Relaxed structures: R-3c AlF3(10-11) on R-3m Ba3V2O8(0001)

4 cells of AlF3(10-11) on 3 of Ba3V2O8(0001), with [01-1-1] along [10-10]; the film is strained by +3.9% and −1.6% in the plane and +0.1% along its normal. The learned potential PET-MAD placed the film on the substrate, for up to three pairs of terminations. DFT then relaxed up to 6 Å on each side of the interface, with the rest of the substrate held and the rest of the film rigid, and the same atoms of each slab alone.

The interface (40 Al, 27 Ba, 120 F, 72 O and 18 V atoms), relaxed in r2SCAN+rVV10:
277
Lattice="0 9.9606 0 -8.6261 -4.9803 0 0 0 56" pbc="T T F"
Ba -5.745 -0.002 6.862
Ba -8.62 4.979 6.862
Ba -2.87 4.979 6.862
O -7.123 -2.504 7.324
O -2.897 0.064 7.31
O -7.234 2.442 7.321
O -1.483 2.442 7.321
O -4.248 2.477 7.324
O -5.773 5.044 7.31
O -0.022 5.044 7.31
O -4.359 7.423 7.321
O -1.373 7.457 7.324
V -2.875 1.658 7.911
V -5.75 6.638 7.911
V 0.001 6.638 7.911
O -5.752 -0.006 9.328
O -2.876 4.974 9.328
O -0.001 9.954 9.328
Ba -8.625 -1.654 9.401
Ba -2.874 -1.654 9.401
Ba -5.75 3.327 9.401
O -8.625 1.642 9.624
O -2.874 1.642 9.624
O -5.749 6.622 9.624
V -5.751 0 11.039
V 0 0 11.039
V -2.876 4.98 11.039
O -7.15 -0.808 11.605
O -4.352 -0.808 11.605
O -1.399 -0.808 11.605
O -5.751 1.616 11.605
O 0 1.615 11.605
O -7.227 4.173 11.605
O -4.274 4.173 11.605
O -1.476 4.173 11.605
O -2.875 6.596 11.605
Ba -5.751 -3.32 12.18
Ba -2.875 1.66 12.18
Ba 0 6.64 12.18
Ba -2.875 -1.66 13.811
Ba -5.751 3.32 13.811
Ba 0 3.32 13.811
O -7.227 -4.173 14.386
O -5.751 -1.615 14.386
O -7.15 0.808 14.386
O -4.352 0.808 14.386
O -1.399 0.808 14.386
O -2.875 3.365 14.386
O -4.274 5.788 14.386
O -1.476 5.788 14.386
O 0 8.345 14.386
V -5.751 0 14.969
V 0 0 14.969
V -2.875 4.98 14.969
O -2.875 -1.66 16.414
O -5.751 3.32 16.414
O 0 3.32 16.414
Ba -5.751 -3.32 16.543
Ba -2.875 1.66 16.543
Ba 0 6.64 16.543
O -5.751 0 16.672
O 0 0 16.672
O -2.875 4.98 16.672
V -2.875 -1.66 18.117
V -5.751 3.32 18.117
V 0 3.32 18.117
O -7.227 -2.468 18.701
O -4.274 -2.468 18.701
O -2.875 -0.045 18.701
O -7.15 2.512 18.701
O -4.352 2.512 18.701
O -1.399 2.512 18.701
O -5.751 4.936 18.701
O 0 4.936 18.701
O -1.476 7.493 18.701
Ba -5.751 0 19.275
Ba 0 0 19.275
Ba -2.875 4.98 19.275
Ba -5.751 -3.32 20.906
Ba -2.875 1.66 20.906
Ba 0 6.64 20.906
O -7.227 -0.852 21.481
O -4.274 -0.852 21.481
O -1.476 -0.852 21.481
O -5.751 1.705 21.481
O 0 1.705 21.481
O -7.15 4.128 21.481
O -4.352 4.128 21.481
O -1.399 4.128 21.481
O -2.875 6.685 21.481
V -2.876 -1.661 22.042
V -5.751 3.321 22.054
V 0.001 3.319 22.053
O -8.523 1.591 23.503
O -2.958 1.799 23.506
O -5.878 6.483 23.498
Ba -5.785 0.084 23.68
Ba -2.858 4.923 23.688
Ba -8.547 4.994 23.688
O -2.881 8.295 23.747
O -5.774 3.303 23.765
O -0.008 3.306 23.762
V -8.608 1.642 25.214
V -2.883 1.696 25.213
V -5.755 6.617 25.198
O -5.82 -1.715 25.695
O -1.441 0.944 25.723
O -4.206 0.798 25.818
O -1.304 5.709 25.775
O -4.292 5.947 25.758
O -0.131 8.231 25.762
O -7.182 0.969 25.882
O -2.964 3.258 25.895
O -7.056 5.775 25.934
Ba -2.904 -1.623 26.177
Ba -8.578 -1.675 26.259
Ba -5.75 3.318 26.272
F -1.599 1.92 28.625
F -1.911 7.016 28.554
F -6.924 -1.327 28.739
F -6.909 3.27 28.985
F -4.873 4.819 29.293
F -4.593 -0.286 29.547
Al -6.237 -0.423 29.945
Al -6.37 4.503 29.981
Al -2.243 2.165 30.082
Al -2.294 7.157 30.111
F -3.888 2.206 30.529
F -8.069 -0.258 30.619
F -8.136 4.715 30.575
F -3.927 7.103 30.576
F -1.741 3.646 30.806
F -1.784 8.623 30.845
F -6.144 1.134 30.892
F -6.219 6.07 30.964
F -1.515 6.083 31.204
F -1.559 1.102 31.262
F -5.942 -1.447 31.381
F -5.872 3.591 31.431
Al -5.123 -2.916 31.948
Al -0.666 -0.376 31.904
Al -5.08 2.085 31.936
Al -0.634 4.603 31.886
F -4.198 0.63 32.545
F -8.524 -1.877 32.558
F -8.521 3.11 32.55
F -4.217 5.604 32.564
F -3.953 -1.888 32.905
F -3.918 3.076 32.917
F -8.272 -4.361 32.952
F -8.275 0.628 32.961
F -1.934 -0.408 33.212
F -1.933 4.589 33.181
F -6.238 -2.914 33.342
F -6.236 2.049 33.309
Al -7.933 -2.907 33.929
Al -3.616 -0.429 33.899
Al -7.925 2.076 33.926
Al -3.607 4.551 33.899
F -5.307 -0.456 34.536
F -1.001 2.045 34.542
F -5.302 4.514 34.54
F -0.997 7.032 34.541
F -7.619 -1.445 34.904
F -3.305 1.045 34.904
F -7.619 3.535 34.904
F -3.305 6.026 34.904
F -7.325 -3.947 35.264
F -3.012 -1.457 35.264
F -7.325 1.033 35.264
F -3.012 3.523 35.264
Al -6.503 -0.465 35.89
Al -2.19 2.025 35.89
Al -6.503 4.515 35.89
Al -2.19 7.005 35.89
F -5.69 -1.968 36.512
F -1.377 0.523 36.512
F -5.69 3.013 36.512
F -1.377 5.503 36.512
F -5.377 0.506 36.868
F -1.064 2.997 36.868
F -5.377 5.487 36.868
F -1.064 7.977 36.868
F -7.71 -0.471 37.241
F -3.397 2.019 37.241
F -7.71 4.509 37.241
F -3.397 7 37.241
Al -5.105 1.959 37.859
Al -0.792 4.449 37.859
Al -5.105 6.939 37.859
Al -0.792 9.429 37.859
F -6.814 -3.061 38.483
F -2.501 -0.571 38.483
F -6.814 1.919 38.483
F -2.501 4.409 38.483
F -4.817 -1.573 38.85
F -0.504 0.917 38.85
F -4.817 3.407 38.85
F -0.504 5.898 38.85
F -4.523 0.905 39.21
F -0.21 3.395 39.21
F -4.523 5.886 39.21
F -0.21 8.376 39.21
Al -8.015 -3.084 39.836
Al -3.702 -0.593 39.836
Al -8.015 1.897 39.836
Al -3.702 4.387 39.836
F -7.202 0.395 40.458
F -2.888 2.885 40.458
F -7.202 5.375 40.458
F -2.888 7.865 40.458
F -6.889 -2.112 40.814
F -2.576 0.378 40.814
F -6.889 2.869 40.814
F -2.576 5.359 40.814
F -4.909 -0.599 41.187
F -0.596 1.891 41.187
F -4.909 4.381 41.187
F -0.596 6.872 41.187
Al -6.617 -0.66 41.805
Al -2.304 1.831 41.805
Al -6.617 4.321 41.805
Al -2.304 6.811 41.805
F -8.325 -0.699 42.429
F -4.012 1.791 42.429
F -8.325 4.281 42.429
F -4.012 6.772 42.429
F -6.329 0.789 42.796
F -2.016 3.279 42.796
F -6.329 5.769 42.796
F -2.016 8.26 42.796
F -6.035 -1.713 43.156
F -1.722 0.777 43.156
F -6.035 3.267 43.156
F -1.722 5.758 43.156
Al -5.214 1.772 43.77
Al -0.881 4.298 43.791
Al -5.214 6.752 43.77
Al -0.881 9.279 43.791
F -4.396 0.253 44.361
F -4.396 5.233 44.361
F -0.058 2.844 44.451
F -0.058 7.824 44.451
F -8.49 -4.593 44.819
F -4.059 -2.267 44.78
F -8.49 0.387 44.819
F -4.059 2.713 44.78
F -6.383 -3.254 45.142
F -2.108 -0.756 45.138
F -6.383 1.726 45.142
F -2.108 4.224 45.138
Al -3.813 -0.768 45.706
Al -3.813 4.212 45.706
Al -8.055 -3.126 45.833
Al -8.055 1.854 45.833
F -5.444 -0.896 46.359
F -5.444 4.084 46.359
F -1.149 1.877 46.532
F -1.149 6.858 46.532
F -3.425 0.713 46.628
F -3.425 5.694 46.628
F -7.679 -1.682 46.746
F -7.679 3.299 46.746
F -7.662 -4.237 47.174
F -3.24 -1.704 47.219
F -7.662 0.744 47.174
F -3.24 3.277 47.219
Al -2.504 1.776 47.599
Al -2.504 6.756 47.599
Al -6.494 -0.453 47.78
Al -6.494 4.528 47.78
F -5.36 0.702 48.269
F -5.36 5.682 48.269
F -6.771 -1.414 49.089
F -2.104 1.301 49.095
F -6.771 3.567 49.089
F -2.104 6.281 49.095

The strained slab of R-3c AlF3(10-11) alone (40 Al and 120 F atoms), relaxed in r2SCAN+rVV10:
160
Lattice="0 9.9606 0 -8.6261 -4.9803 0 0 0 34.56" pbc="T T F"
F -1.955 1.842 7.011
F -1.957 6.86 6.995
F -6.7 -1.007 7.119
F -6.704 3.828 7.183
F -4.486 4.778 8.231
F -4.463 -0.196 8.255
Al -6.141 -0.354 8.52
Al -6.154 4.598 8.528
Al -2.3 2.117 8.559
Al -2.288 7.108 8.553
F -8.018 -0.327 9.121
F -3.905 2.228 9.108
F -8.027 4.661 9.121
F -3.893 7.197 9.104
F -1.679 3.567 9.26
F -1.678 8.551 9.27
F -6.189 1.205 9.413
F -6.182 6.175 9.4
F -1.509 6.016 9.64
F -1.522 1.035 9.657
F -5.92 -1.409 9.933
F -5.92 3.586 9.968
Al -0.621 4.568 10.358
Al -0.623 9.551 10.366
Al -5.085 -2.884 10.47
Al -5.087 2.1 10.482
F -8.521 -1.892 11.074
F -4.223 0.631 11.074
F -8.52 3.086 11.072
F -4.217 5.613 11.071
F -3.937 -1.901 11.449
F -8.279 -4.374 11.461
F -8.285 0.611 11.454
F -3.938 3.075 11.463
F -1.941 -0.426 11.656
F -1.939 4.577 11.65
F -6.244 -2.937 11.826
F -6.239 2.038 11.842
Al -7.931 -2.922 12.437
Al -3.599 -0.429 12.407
Al -7.932 2.058 12.437
Al -3.597 4.553 12.407
F -5.294 -0.458 13.054
F -0.995 2.036 13.057
F -5.292 4.515 13.055
F -0.998 7.014 13.054
F -7.61 -1.454 13.414
F -3.297 1.036 13.414
F -7.61 3.526 13.414
F -3.297 6.017 13.414
F -7.316 -3.956 13.774
F -3.003 -1.466 13.774
F -7.316 1.024 13.774
F -3.003 3.514 13.774
Al -6.495 -0.474 14.4
Al -2.182 2.016 14.4
Al -6.495 4.506 14.4
Al -2.182 6.996 14.4
F -5.682 -1.976 15.022
F -1.369 0.514 15.022
F -5.682 3.004 15.022
F -1.369 5.494 15.022
F -5.369 0.497 15.378
F -1.056 2.988 15.378
F -5.369 5.478 15.378
F -1.056 7.968 15.378
F -7.702 -0.48 15.751
F -3.389 2.01 15.751
F -7.702 4.5 15.751
F -3.389 6.991 15.751
Al -5.097 1.95 16.369
Al -0.784 4.44 16.369
Al -5.097 6.93 16.369
Al -0.784 9.42 16.369
F -6.806 -3.07 16.993
F -2.492 -0.58 16.993
F -6.806 1.91 16.993
F -2.492 4.4 16.993
F -4.809 -1.582 17.36
F -0.496 0.908 17.36
F -4.809 3.398 17.36
F -0.496 5.889 17.36
F -4.515 0.896 17.72
F -0.202 3.386 17.72
F -4.515 5.876 17.72
F -0.202 8.367 17.72
Al -8.007 -3.093 18.346
Al -3.694 -0.602 18.346
Al -8.007 1.888 18.346
Al -3.694 4.378 18.346
F -7.193 0.386 18.968
F -2.88 2.876 18.968
F -7.193 5.366 18.968
F -2.88 7.856 18.968
F -6.88 -2.121 19.324
F -2.567 0.369 19.324
F -6.88 2.86 19.324
F -2.567 5.35 19.324
F -4.9 -0.608 19.697
F -0.587 1.882 19.697
F -4.9 4.372 19.697
F -0.587 6.863 19.697
Al -6.609 -0.669 20.315
Al -2.295 1.822 20.315
Al -6.609 4.312 20.315
Al -2.295 6.802 20.315
F -8.317 -0.708 20.939
F -4.004 1.782 20.939
F -8.317 4.272 20.939
F -4.004 6.763 20.939
F -6.32 0.78 21.306
F -2.007 3.27 21.306
F -6.32 5.761 21.306
F -2.007 8.251 21.306
F -6.026 -1.722 21.666
F -1.713 0.768 21.666
F -6.026 3.258 21.666
F -1.713 5.749 21.666
Al -5.206 1.763 22.28
Al -0.873 4.289 22.301
Al -5.206 6.743 22.28
Al -0.873 9.27 22.301
F -4.387 0.244 22.871
F -4.387 5.224 22.871
F -0.05 2.835 22.961
F -0.05 7.815 22.961
F -8.482 -4.602 23.329
F -4.051 -2.276 23.291
F -8.482 0.378 23.329
F -4.051 2.704 23.291
F -2.1 -0.765 23.648
F -2.1 4.215 23.648
F -6.375 -3.263 23.652
F -6.375 1.717 23.652
Al -3.804 -0.777 24.216
Al -3.804 4.203 24.216
Al -8.047 -3.135 24.343
Al -8.047 1.845 24.343
F -5.436 -0.905 24.87
F -5.436 4.075 24.87
F -1.141 1.868 25.042
F -1.141 6.849 25.042
F -3.417 0.704 25.138
F -3.417 5.685 25.138
F -7.671 -1.691 25.257
F -7.671 3.29 25.257
F -7.654 -4.246 25.684
F -3.231 -1.713 25.729
F -7.654 0.735 25.684
F -3.231 3.268 25.729
Al -2.496 1.767 26.109
Al -2.496 6.747 26.109
Al -6.485 -0.462 26.29
Al -6.485 4.519 26.29
F -5.352 0.693 26.78
F -5.352 5.673 26.78
F -6.763 -1.423 27.6
F -2.096 1.292 27.605
F -6.763 3.558 27.6
F -2.096 6.272 27.605
